Relaxed surfaces of NaEu2Zn (P4/mmm)

Miller indices refer to the conventional cell with roughly a = 3.8 Å, c = 9.2 Å. A slab's termination, or an adsorbate's site, needn't be the most stable one. Unless it was free, the lattice is the bulk crystal's, which may come from another functional.

A (001) slab with Na2 beyond the crystal's formula (Eu4Na4Zn2), relaxed in r2SCAN+rVV10:
10
Lattice="3.6462 0 0 0 7.5626 0 0 0 24.8849" pbc="T T F"
Na 0 0 7.755
Na 0 3.781 7.755
Eu 1.823 1.891 10.658
Eu 1.823 5.672 10.658
Zn 0 0 12.442
Zn 0 3.781 12.442
Eu 1.823 1.891 14.226
Eu 1.823 5.672 14.226
Na 0 0 17.13
Na 0 3.781 17.13

A (001) slab with Na2 beyond the crystal's formula (Eu8Na6Zn4), relaxed in r2SCAN+rVV10:
18
Lattice="3.6462 0 0 0 15.1252 0 0 0 24.8849" pbc="T T F"
Na 0 0.075 7.701
Na 0 3.79 7.74
Na 0 7.502 7.763
Eu 1.823 1.87 10.624
Eu 1.823 13.245 10.642
Eu 1.823 5.683 10.659
Eu 1.823 9.452 10.683
Zn 0 3.772 12.412
Zn 0 11.358 12.414
Zn 0 7.573 12.471
Zn 0 15.112 12.469
Eu 1.823 1.893 14.2
Eu 1.823 5.663 14.223
Eu 1.823 13.225 14.24
Eu 1.823 9.475 14.258
Na 0 3.844 17.12
Na 0 7.556 17.142
Na 0 11.27 17.182

A (001) slab with Eu2Na2 beyond the crystal's formula (Eu10Na6Zn4, net moment 16 μB), relaxed in r2SCAN+rVV10:
20
Lattice="3.6462 0 0 0 15.1252 0 0 0 24.8849" pbc="T T F"
Na 0 3.879 7.716
Na 0 7.632 7.743
Na 0 11.407 7.729
Eu 0 0.104 7.798
Eu 1.823 1.896 10.63
Eu 1.823 5.695 10.639
Eu 1.823 9.453 10.665
Eu 1.823 13.211 10.683
Zn 0 0 12.442
Zn 0 3.808 12.413
Zn 0 7.563 12.442
Zn 0 11.317 12.472
Eu 1.823 1.914 14.202
Eu 1.823 5.672 14.22
Eu 1.823 9.431 14.246
Eu 1.823 13.229 14.255
Na 0 7.493 17.142
Eu 0 15.022 17.087
Na 0 3.718 17.156
Na 0 11.246 17.169
